Relaxed structures from a DFT study of Ti in place of Hf at the 180° domain wall on (100) in polar orthorhombic (Pca21) HfO2

They can include metastable forms and reference structures, such as a clean host or a free molecule. Learned potentials proposed many of the starting structures, and made any amorphous part.

The defect with the wall at one place (Hf63O128Ti), relaxed in r2SCAN+rVV10:
192
Lattice="5.0433 5.0175 0 -5.0433 5.0175 0 0.0001 -0.3324 41.897" pbc="T T T"
O -1.275 3.88 0.12
O 3.768 3.88 0.12
O -3.838 6.071 0.494
O 1.205 6.071 0.494
Hf -0.194 2.419 1.144
Hf -0.194 7.436 1.144
Hf -2.679 4.742 1.476
Hf 2.364 4.742 1.476
O -1.025 5.84 2.098
O 4.018 5.84 2.098
O 1.079 3.398 2.498
O 1.079 8.416 2.498
O -1.445 3.419 2.735
O -1.445 8.437 2.735
O -3.47 5.785 3.201
O 1.573 5.785 3.201
Hf -0.201 4.794 3.766
Hf 4.842 4.794 3.766
Hf 2.33 2.428 4.099
Hf 2.33 7.445 4.099
O -0.912 1.451 4.662
O -0.912 6.469 4.661
O 1.072 3.811 5.136
O 1.071 8.828 5.136
O -1.455 3.817 5.341
O 3.589 3.817 5.341
O -3.427 6.478 5.852
O 1.616 6.479 5.852
Hf -0.194 2.465 6.389
Hf -0.194 7.483 6.389
Hf -2.712 4.795 6.723
Hf 2.332 4.795 6.723
O -0.897 5.789 7.256
O 4.146 5.789 7.256
O 1.07 3.442 7.773
O 1.069 8.459 7.774
O -1.451 3.438 7.958
O -1.45 8.456 7.958
O -3.41 5.797 8.481
O 1.633 5.797 8.481
Hf -0.195 4.819 9.006
Hf 4.848 4.819 9.006
Hf 2.327 2.479 9.346
Hf 2.327 7.497 9.346
O -0.886 1.504 9.871
O -0.886 6.521 9.871
O 1.07 3.858 10.397
O 1.07 8.875 10.397
O -1.455 3.86 10.573
O 3.588 3.859 10.574
O -3.412 6.529 11.104
O 1.631 6.529 11.104
Hf -0.193 2.502 11.625
Hf -0.193 7.519 11.626
Hf -2.715 4.832 11.965
Hf 2.328 4.832 11.965
O -0.891 0.805 12.487
O -0.891 5.823 12.488
O 1.065 3.475 13.018
O 1.065 8.492 13.019
O -1.453 3.475 13.195
O 3.59 3.476 13.195
O -3.41 5.83 13.721
O 1.635 5.83 13.722
Hf -0.196 4.854 14.245
Hf 4.846 4.856 14.244
Hf 2.323 2.515 14.585
Hf 2.325 7.533 14.584
O -0.892 1.537 15.112
O -0.89 6.555 15.11
O -3.976 3.895 15.635
O 1.069 3.896 15.633
O -1.455 3.895 15.817
O 3.588 3.893 15.817
O 1.624 1.545 16.336
O 1.621 6.564 16.337
Hf -0.195 2.539 16.871
Hf -0.195 7.557 16.863
Hf -2.723 4.866 17.202
Hf 2.327 4.87 17.202
O -0.901 0.854 17.741
O -0.914 5.875 17.74
O 1.063 3.518 18.248
O 1.056 8.532 18.252
O -1.462 3.515 18.451
O 3.588 3.533 18.454
O -3.433 5.877 18.934
O 1.606 5.883 18.93
Hf -0.195 4.911 19.482
Hf 4.848 4.9 19.501
Hf 2.34 2.536 19.827
Hf 2.285 7.562 19.825
O -1.011 1.517 20.404
O -0.914 6.598 20.373
O 1.096 3.929 20.841
O -3.978 3.913 20.861
O -1.441 3.947 21.054
O 3.631 3.878 21.118
O 1.472 1.489 21.468
O 1.401 6.543 21.52
Hf -0.169 2.608 22.079
Ti -0.181 7.582 22.054
Hf -2.752 4.891 22.405
Hf 2.327 4.919 22.425
O -1.26 6.37 22.966
O -1.312 1.288 23.072
O 1.228 3.439 23.437
O 1.176 8.428 23.396
O -1.286 3.771 23.665
O 3.765 3.764 23.678
O -3.668 5.881 24.046
O 1.363 5.872 24.083
Hf -2.34 2.271 24.694
Hf -2.311 7.307 24.681
Hf 0.16 4.584 25.035
Hf 0.147 9.606 25.006
O -1.468 5.717 25.629
O 3.568 5.717 25.661
O 1.454 3.243 26.044
O 1.442 8.275 26.035
O -1.075 3.282 26.282
O -1.07 8.3 26.278
O -4.085 5.641 26.742
O 0.955 5.635 26.756
Hf -2.321 4.658 27.305
Hf 2.73 4.652 27.314
Hf 0.194 2.277 27.641
Hf 0.195 7.3 27.641
O -1.606 6.327 28.202
O 3.439 6.323 28.214
O -3.589 3.667 28.673
O 1.453 3.665 28.679
O -1.066 3.675 28.886
O -1.063 8.69 28.886
O 0.91 1.315 29.393
O 0.907 6.338 29.396
Hf -2.326 2.326 29.933
Hf -2.327 7.342 29.933
Hf -4.854 4.654 30.267
Hf 0.19 4.653 30.264
O -1.623 5.65 30.8
O 3.421 5.65 30.803
O 1.45 3.3 31.314
O 1.449 8.319 31.314
O -1.074 3.3 31.505
O -1.074 8.317 31.505
O 0.89 0.641 32.021
O 0.89 5.657 32.021
Hf -2.329 4.679 32.551
Hf 2.713 4.679 32.551
Hf 0.192 2.336 32.889
Hf 0.192 7.353 32.889
O -1.633 6.375 33.42
O 3.411 6.375 33.42
O -3.597 3.716 33.935
O 1.446 3.716 33.935
O -1.074 3.715 34.126
O 3.969 3.715 34.126
O 0.896 1.365 34.639
O 0.896 6.383 34.639
Hf -2.335 2.362 35.174
Hf -2.335 7.379 35.174
Hf -4.853 4.692 35.507
Hf 0.19 4.692 35.507
O -1.619 5.697 36.047
O 3.424 5.697 36.047
O -3.593 3.34 36.554
O 1.45 3.34 36.554
O -1.076 3.346 36.761
O -1.076 8.364 36.761
O 0.909 0.688 37.235
O 0.909 5.706 37.235
Hf -2.334 4.729 37.798
Hf 2.709 4.729 37.798
Hf 0.197 2.363 38.13
Hf 0.197 7.38 38.13
O -1.577 1.372 38.696
O -1.577 6.389 38.696
O -3.603 3.737 39.162
O 1.441 3.737 39.162
O -1.084 3.758 39.399
O 3.959 3.758 39.399
O 1.021 1.316 39.799
O 1.021 6.334 39.799
Hf -2.368 2.414 40.42
Hf 2.675 2.414 40.42
Hf -4.853 4.738 40.752
Hf 0.19 4.738 40.752
O -1.209 1.086 41.403
O -1.209 6.104 41.403
O 1.27 3.277 41.777
O 1.27 8.295 41.777

The defect with the wall at one place (Hf63O128Ti), relaxed in r2SCAN+rVV10:
192
Lattice="5.0433 5.0175 0 -5.0433 5.0175 0 0.0001 -0.3324 41.897" pbc="T T T"
O -1.274 3.874 0.119
O 3.77 3.874 0.119
O -3.835 6.059 0.504
O 1.208 6.059 0.504
Hf -0.208 2.391 1.141
Hf -0.208 7.408 1.141
Hf -2.688 4.706 1.48
Hf 2.355 4.706 1.48
O -1.024 5.796 2.098
O 4.02 5.796 2.098
O 1.079 3.34 2.498
O 1.079 8.358 2.498
O -1.452 3.367 2.73
O -1.452 8.384 2.73
O -3.473 5.717 3.208
O 1.57 5.717 3.208
Hf -0.199 4.718 3.765
Hf -0.199 9.736 3.765
Hf 2.334 2.355 4.098
Hf 2.334 7.373 4.098
O -0.914 1.368 4.661
O -0.914 6.385 4.661
O 1.071 3.719 5.137
O 1.071 8.737 5.137
O -1.449 3.725 5.339
O 3.594 3.725 5.339
O -3.417 6.38 5.851
O 1.626 6.38 5.851
Hf -0.192 2.353 6.388
Hf -0.192 7.371 6.388
Hf -2.709 4.688 6.721
Hf 2.334 4.688 6.721
O -0.885 5.667 7.255
O 4.159 5.667 7.255
O 1.081 3.313 7.771
O 1.08 8.331 7.771
O -1.445 3.31 7.953
O -1.445 8.328 7.953
O -3.405 5.661 8.481
O 1.638 5.661 8.48
Hf -0.183 4.669 9.003
Hf -0.183 9.687 9.003
Hf 2.34 2.337 9.343
Hf 2.34 7.354 9.343
O -0.879 1.348 9.866
O -0.879 6.365 9.866
O 1.079 3.694 10.395
O 1.079 8.712 10.395
O -1.44 3.696 10.57
O 3.603 3.695 10.571
O -3.393 6.358 11.101
O 1.65 6.358 11.101
Hf -0.183 2.317 11.621
Hf -0.182 7.334 11.622
Hf -2.703 4.654 11.961
Hf 2.34 4.654 11.961
O -0.87 5.629 12.484
O 4.173 5.629 12.483
O 1.084 3.274 13.013
O 1.084 8.292 13.013
O -1.44 3.274 13.187
O -1.44 8.292 13.188
O -3.396 5.621 13.72
O 1.648 5.622 13.72
Hf -0.177 4.63 14.241
Hf -0.177 9.65 14.239
Hf 2.344 2.301 14.579
Hf 2.345 7.319 14.579
O -0.875 1.31 15.102
O -0.874 6.327 15.102
O 1.084 3.66 15.632
O 1.083 8.676 15.631
O -1.435 3.659 15.81
O 3.609 3.655 15.811
O -3.391 6.321 16.333
O 1.649 6.32 16.334
Hf -0.177 2.278 16.862
Hf -0.178 7.296 16.856
Hf -2.703 4.62 17.197
Hf 2.347 4.62 17.198
O -0.881 5.604 17.734
O 4.176 5.596 17.727
O 1.091 3.239 18.246
O 1.085 8.258 18.24
O -1.438 3.237 18.431
O -1.433 8.269 18.443
O -3.401 5.592 18.948
O 1.632 5.593 18.939
Hf -0.168 4.591 19.474
Hf -0.17 9.606 19.495
Hf 2.37 2.257 19.826
Hf 2.319 7.284 19.807
O -0.958 1.225 20.366
O -0.854 6.293 20.36
O 1.11 3.621 20.846
O 1.096 8.637 20.844
O 3.658 3.539 21.121
O -1.424 3.625 21.051
O -3.467 6.253 21.509
O 1.534 6.277 21.544
Ti -0.157 7.157 22.039
Hf -0.193 2.231 22.08
Hf -2.765 4.567 22.399
Hf 2.34 4.568 22.426
O -0.915 5.718 22.931
O 4.063 5.64 23.008
O 1.044 3.209 23.444
O 0.999 8.184 23.384
O -1.479 3.287 23.671
O -1.5 8.27 23.715
O -3.541 5.605 24.06
O 1.523 5.606 24.088
Hf -0.142 4.567 24.709
Hf -0.178 9.537 24.69
Hf 2.316 2.209 25.013
Hf 2.331 7.225 25.006
O -1.327 5.871 25.666
O 3.729 5.872 25.689
O -3.804 3.656 26.027
O 1.232 3.665 26.047
O -1.258 3.408 26.287
O -1.264 8.42 26.303
O 1.295 6.22 26.645
O 1.302 1.202 26.66
Hf -2.347 4.857 27.309
Hf 2.697 4.861 27.313
Hf 0.137 2.527 27.638
Hf 0.141 7.548 27.638
O -1.517 1.435 28.268
O -1.508 6.447 28.264
O -3.619 3.875 28.655
O 1.423 3.873 28.66
O -1.095 3.852 28.904
O 3.949 3.852 28.907
O 0.934 1.486 29.364
O 0.936 6.503 29.361
Hf -2.338 2.481 29.934
Hf 2.705 2.479 29.931
Hf -4.87 4.847 30.264
Hf 0.174 4.846 30.261
O -1.623 5.826 30.829
O 3.422 5.827 30.831
O -3.612 3.466 31.297
O 1.432 3.465 31.298
O -1.085 3.46 31.512
O -1.086 8.477 31.513
O 0.894 0.799 32.013
O 0.894 5.817 32.011
Hf -2.345 4.812 32.555
Hf 2.698 4.811 32.555
Hf 0.174 2.478 32.888
Hf 0.174 7.495 32.887
O -1.633 1.479 33.428
O -1.633 6.497 33.428
O -3.609 3.831 33.933
O 1.434 3.831 33.934
O -1.09 3.832 34.133
O 3.953 3.831 34.133
O 0.885 1.473 34.637
O 0.885 6.49 34.636
Hf -2.342 2.456 35.176
Hf 2.701 2.456 35.177
Hf -4.859 4.794 35.508
Hf 0.184 4.794 35.508
O -1.629 5.787 36.052
O 3.415 5.787 36.052
O -3.603 3.424 36.554
O 1.44 3.424 36.554
O -1.079 3.428 36.764
O -1.079 8.445 36.764
O 0.909 0.764 37.236
O 0.909 5.782 37.235
Hf -2.342 4.791 37.8
Hf 2.701 4.792 37.8
Hf 0.191 2.428 38.131
Hf 0.191 7.445 38.131
O -1.576 1.428 38.692
O -1.576 6.445 38.692
O -3.599 3.778 39.167
O 1.444 3.778 39.167
O -1.087 3.806 39.401
O 3.957 3.806 39.401
O 1.017 1.349 39.8
O 1.017 6.367 39.8
Hf -2.362 2.439 40.418
Hf 2.681 2.439 40.418
Hf -4.842 4.755 40.756
Hf 0.201 4.755 40.756
O -1.215 1.088 41.395
O -1.215 6.105 41.395
O 1.266 3.272 41.78
O 1.266 8.289 41.78

The defect with the wall at one place (Hf63O128Ti), relaxed in r2SCAN+rVV10:
192
Lattice="5.0433 5.0175 0 -5.0433 5.0175 0 0.0001 -0.3324 41.897" pbc="T T T"
O -1.279 3.884 0.122
O 3.765 3.884 0.122
O -3.84 6.077 0.493
O 1.203 6.077 0.493
Hf -0.195 2.425 1.145
Hf -0.194 7.443 1.145
Hf -2.679 4.75 1.475
Hf 2.365 4.75 1.475
O -1.023 5.846 2.099
O 4.02 5.846 2.099
O 1.083 3.405 2.497
O 1.083 8.422 2.497
O -1.442 3.425 2.734
O -1.442 8.443 2.734
O -3.467 5.792 3.2
O 1.576 5.792 3.2
Hf -0.197 4.799 3.765
Hf 4.847 4.799 3.765
Hf 2.336 2.433 4.097
Hf 2.336 7.451 4.097
O -0.905 1.457 4.661
O -0.905 6.475 4.661
O 1.08 3.817 5.134
O 1.08 8.834 5.134
O -1.446 3.823 5.339
O 3.598 3.823 5.339
O -3.417 6.484 5.85
O 1.626 6.484 5.85
Hf -0.184 2.471 6.386
Hf -0.184 7.488 6.386
Hf -2.7 4.801 6.72
Hf 2.343 4.801 6.72
O -0.885 5.794 7.254
O 4.159 5.794 7.254
O 1.083 3.446 7.771
O 1.083 8.464 7.77
O -1.437 3.443 7.953
O -1.437 8.461 7.954
O -3.396 5.801 8.478
O 1.648 5.801 8.478
Hf -0.181 4.823 9.002
Hf 4.863 4.823 9.002
Hf 2.343 2.484 9.342
Hf 2.342 7.502 9.341
O -0.869 1.509 9.866
O -0.869 6.527 9.867
O -3.957 3.863 10.393
O 1.087 3.863 10.393
O -1.438 3.864 10.567
O 3.606 3.864 10.568
O -3.393 6.534 11.101
O 1.651 6.533 11.101
Hf -0.175 2.506 11.62
Hf -0.175 7.524 11.62
Hf -2.695 4.836 11.96
Hf 2.348 4.836 11.96
O -0.868 0.807 12.48
O -0.869 5.825 12.481
O 1.087 3.478 13.014
O 1.087 8.496 13.013
O -1.432 3.478 13.186
O -1.432 8.496 13.187
O -3.385 5.832 13.718
O 1.659 5.832 13.718
Hf -0.174 4.856 14.238
Hf 4.869 4.858 14.237
Hf 2.347 2.519 14.578
Hf 2.348 7.537 14.578
O -0.863 1.544 15.1
O -0.862 6.561 15.1
O -3.952 3.899 15.628
O 1.093 3.899 15.63
O -1.432 3.9 15.804
O 3.612 3.896 15.806
O 1.656 1.552 16.335
O 1.654 6.568 16.335
Hf -0.169 2.54 16.859
Hf -0.169 7.559 16.854
Hf -2.694 4.872 17.195
Hf 2.357 4.873 17.196
O -0.859 0.843 17.719
O -0.874 5.869 17.726
O 1.095 3.512 18.247
O 1.087 8.533 18.241
O -1.43 3.511 18.424
O 3.618 3.526 18.438
O 1.652 5.873 18.94
O -3.382 5.869 18.954
Hf -0.164 4.89 19.466
Hf 4.874 4.888 19.491
Hf 2.376 2.546 19.826
Hf -2.718 2.556 19.804
O -0.827 6.609 20.345
O -0.931 1.545 20.351
O -3.945 3.926 20.845
O 1.121 3.938 20.844
O -1.423 3.949 21.033
O 3.664 3.854 21.109
O 1.594 1.567 21.529
O 1.562 6.61 21.561
Ti -0.138 7.511 22.028
Hf -0.182 2.586 22.074
Hf -2.758 4.887 22.393
Hf 2.356 4.891 22.421
O -0.873 6.053 22.906
O -0.93 0.946 22.962
O 1.047 3.559 23.448
O 1 8.534 23.392
O -1.473 3.645 23.653
O 3.549 3.624 23.713
O -3.431 5.906 24.113
O 1.618 5.913 24.137
Hf 4.832 4.941 24.69
Hf -0.184 4.983 24.695
Hf -2.733 2.586 25.005
Hf 2.307 2.585 25.014
O -0.967 1.6 25.583
O -0.969 6.614 25.589
O -3.976 3.951 26.032
O 1.061 3.966 26.046
O -1.453 3.986 26.292
O 3.592 3.981 26.315
O 1.472 1.537 26.684
O 1.48 6.559 26.679
Hf -0.175 2.642 27.308
Hf -0.169 7.658 27.318
Hf -2.728 4.967 27.634
Hf 2.313 4.967 27.641
O -1.334 1.315 28.294
O -1.335 6.332 28.291
O 1.231 3.509 28.662
O 1.232 8.53 28.658
O -1.268 3.776 28.911
O 3.777 3.774 28.919
O -3.747 5.969 29.279
O 1.291 5.974 29.276
Hf -2.35 2.318 29.931
Hf -2.352 7.334 29.933
Hf -4.908 4.644 30.261
Hf 0.136 4.642 30.26
O -1.513 5.744 30.887
O 3.528 5.745 30.887
O 1.418 3.299 31.28
O 1.418 8.317 31.279
O -1.1 3.323 31.526
O -1.1 8.341 31.53
O -4.111 5.689 31.983
O 0.932 5.688 31.982
Hf -2.343 4.695 32.554
Hf 2.7 4.696 32.555
Hf 0.17 2.326 32.884
Hf 0.169 7.343 32.883
O -1.623 6.361 33.455
O 3.421 6.362 33.455
O -3.618 3.708 33.915
O 1.426 3.708 33.916
O -1.093 3.713 34.138
O 3.951 3.712 34.139
O 0.897 1.354 34.627
O 0.897 6.372 34.626
Hf -2.351 2.365 35.179
Hf -2.351 7.382 35.18
Hf -4.872 4.696 35.505
Hf 0.171 4.696 35.506
O -1.623 5.707 36.06
O 3.42 5.707 36.06
O -3.612 3.349 36.548
O 1.431 3.349 36.549
O -1.094 3.352 36.77
O -1.094 8.37 36.771
O 0.902 0.699 37.232
O 0.902 5.716 37.232
Hf -2.348 4.736 37.802
Hf 2.695 4.736 37.802
Hf 0.184 2.367 38.131
Hf 0.184 7.384 38.131
O -1.584 1.373 38.704
O -1.584 6.39 38.704
O -3.615 3.738 39.161
O 1.429 3.738 39.161
O -1.096 3.762 39.404
O 3.947 3.762 39.405
O 1.013 1.318 39.798
O 1.013 6.336 39.798
Hf -2.377 2.416 40.423
Hf 2.667 2.416 40.423
Hf -4.862 4.742 40.753
Hf 0.182 4.742 40.753
O -1.214 1.091 41.408
O -1.214 6.108 41.407
O 1.265 3.284 41.777
O 1.265 8.301 41.777
